Relaxed structures: monolayer SnS on Ir(100)

The learned potential PET-MAD placed the sheet on the contact. DFT then relaxed the sheet and the contact's outer planes.

The sheet on a slab of the contact (Ir60S10Sn10), relaxed in r2SCAN+rVV10:
80
Lattice="3.9593 4.3506 0 -11.878 8.7013 0 0 0 27.2482" pbc="T T F"
Ir 0 0 7.014
Ir 0.66 2.538 7.014
Ir -1.98 3.263 7.014
Ir -4.619 3.988 7.014
Ir 1.32 5.076 7.014
Ir -1.32 5.801 7.014
Ir -3.959 6.526 7.014
Ir -6.599 7.251 7.014
Ir -9.238 7.976 7.014
Ir -3.299 9.064 7.014
Ir -5.939 9.789 7.014
Ir -8.579 10.514 7.014
Ir -0.99 1.631 8.848
Ir 2.31 3.444 8.848
Ir -0.33 4.169 8.848
Ir -2.969 4.894 8.848
Ir -5.609 5.62 8.848
Ir -8.249 6.345 8.848
Ir 0.33 6.707 8.848
Ir -2.31 7.432 8.848
Ir -4.949 8.157 8.848
Ir -7.589 8.883 8.848
Ir -10.228 9.608 8.848
Ir -6.929 11.42 8.848
Ir 0 0 10.807
Ir 0.66 2.538 10.807
Ir -1.98 3.263 10.807
Ir -4.619 3.988 10.807
Ir 1.32 5.076 10.807
Ir -1.32 5.801 10.807
Ir -3.959 6.526 10.807
Ir -6.599 7.251 10.807
Ir -9.238 7.976 10.807
Ir -3.299 9.064 10.807
Ir -5.939 9.789 10.807
Ir -8.579 10.514 10.807
Ir -0.99 1.631 12.758
Ir 2.31 3.444 12.758
Ir -0.33 4.169 12.758
Ir -2.969 4.894 12.758
Ir -5.609 5.62 12.758
Ir -8.249 6.345 12.758
Ir 0.33 6.707 12.758
Ir -2.31 7.432 12.758
Ir -4.949 8.157 12.758
Ir -7.589 8.883 12.758
Ir -10.228 9.608 12.758
Ir -6.929 11.42 12.758
Ir 0.663 2.539 14.587
Ir -4.63 3.974 14.613
Ir 3.941 4.337 14.6
Ir 1.333 5.073 14.596
Ir -1.32 5.804 14.602
Ir -3.938 6.523 14.574
Ir -3.274 9.07 14.588
Ir -8.599 10.523 14.578
Ir -1.978 3.255 14.674
Ir -6.569 7.228 14.668
Ir -9.25 7.973 14.679
Ir -5.929 9.786 14.668
Sn 0.482 1.035 16.941
Sn 0.009 4.932 16.88
Sn -4.004 5.054 16.937
Sn -4.18 8.687 16.939
Sn -7.532 9.892 16.857
S -1.957 3.311 17.178
S -6.088 7.08 17.178
S -9.39 8.107 17.165
S 1.712 3.079 17.775
S -2.487 6.926 17.83
S -4.201 9.572 19.364
S -7.595 10.199 19.425
S -0.174 0.792 19.456
S -4.45 4.727 19.544
S 0.088 5.48 19.503
Sn -1.894 2.759 19.797
Sn -6.085 6.706 19.792
Sn -9.564 7.383 19.762
Sn 2.307 3.109 20.208
Sn -1.905 7.01 20.28

The sheet on a slab of the contact (Ir72S10Sn10), relaxed in r2SCAN+rVV10:
92
Lattice="3.9593 4.3506 0 -11.878 8.7013 0 0 0 29.1927" pbc="T T F"
Ir -0.99 1.631 7.025
Ir 2.31 3.444 7.025
Ir -0.33 4.169 7.025
Ir -2.969 4.894 7.025
Ir -5.609 5.62 7.025
Ir -8.249 6.345 7.025
Ir 0.33 6.707 7.025
Ir -2.31 7.432 7.025
Ir -4.949 8.157 7.025
Ir -7.589 8.883 7.025
Ir -10.228 9.608 7.025
Ir -6.929 11.42 7.025
Ir 0 0 8.865
Ir 0.66 2.538 8.865
Ir -1.98 3.263 8.865
Ir -4.619 3.988 8.865
Ir 1.32 5.076 8.865
Ir -1.32 5.801 8.865
Ir -3.959 6.526 8.865
Ir -6.599 7.251 8.865
Ir -9.238 7.976 8.865
Ir -3.299 9.064 8.865
Ir -5.939 9.789 8.865
Ir -8.579 10.514 8.865
Ir -0.99 1.631 10.809
Ir 2.31 3.444 10.809
Ir -0.33 4.169 10.809
Ir -2.969 4.894 10.809
Ir -5.609 5.62 10.809
Ir -8.249 6.345 10.809
Ir 0.33 6.707 10.809
Ir -2.31 7.432 10.809
Ir -4.949 8.157 10.809
Ir -7.589 8.883 10.809
Ir -10.228 9.608 10.809
Ir -6.929 11.42 10.809
Ir 0 0 12.755
Ir 0.66 2.538 12.755
Ir -1.98 3.263 12.755
Ir -4.619 3.988 12.755
Ir 1.32 5.076 12.755
Ir -1.32 5.801 12.755
Ir -3.959 6.526 12.755
Ir -6.599 7.251 12.755
Ir -9.238 7.976 12.755
Ir -3.299 9.064 12.755
Ir -5.939 9.789 12.755
Ir -8.579 10.514 12.755
Ir -0.99 1.631 14.694
Ir 2.31 3.444 14.694
Ir -0.33 4.169 14.694
Ir -2.969 4.894 14.694
Ir -5.609 5.62 14.694
Ir -8.249 6.345 14.694
Ir 0.33 6.707 14.694
Ir -2.31 7.432 14.694
Ir -4.949 8.157 14.694
Ir -7.589 8.883 14.694
Ir -10.228 9.608 14.694
Ir -6.929 11.42 14.694
Ir 0.668 2.54 16.529
Ir 3.937 4.338 16.548
Ir 1.328 5.074 16.539
Ir -1.32 5.805 16.542
Ir -3.936 6.522 16.512
Ir -3.277 9.069 16.531
Ir -8.599 10.521 16.512
Ir -1.977 3.255 16.622
Ir -4.63 3.972 16.559
Ir -6.572 7.228 16.616
Ir -9.251 7.974 16.632
Ir -5.933 9.785 16.623
Sn 0 4.953 18.818
Sn -7.54 9.987 18.796
Sn 0.472 1.05 18.881
Sn -4.038 5.055 18.877
Sn -4.229 8.7 18.864
S -1.951 3.315 19.11
S -6.089 7.037 19.097
S -9.376 8.14 19.098
S 1.698 3.089 19.722
S -2.523 6.918 19.765
S -4.22 9.574 21.297
S -0.178 0.801 21.403
S 0.085 5.487 21.438
S -7.592 10.222 21.36
S -4.474 4.713 21.48
Sn -1.899 2.769 21.726
Sn -6.101 6.7 21.715
Sn -9.555 7.405 21.688
Sn 2.302 3.123 22.153
Sn -1.926 6.996 22.211
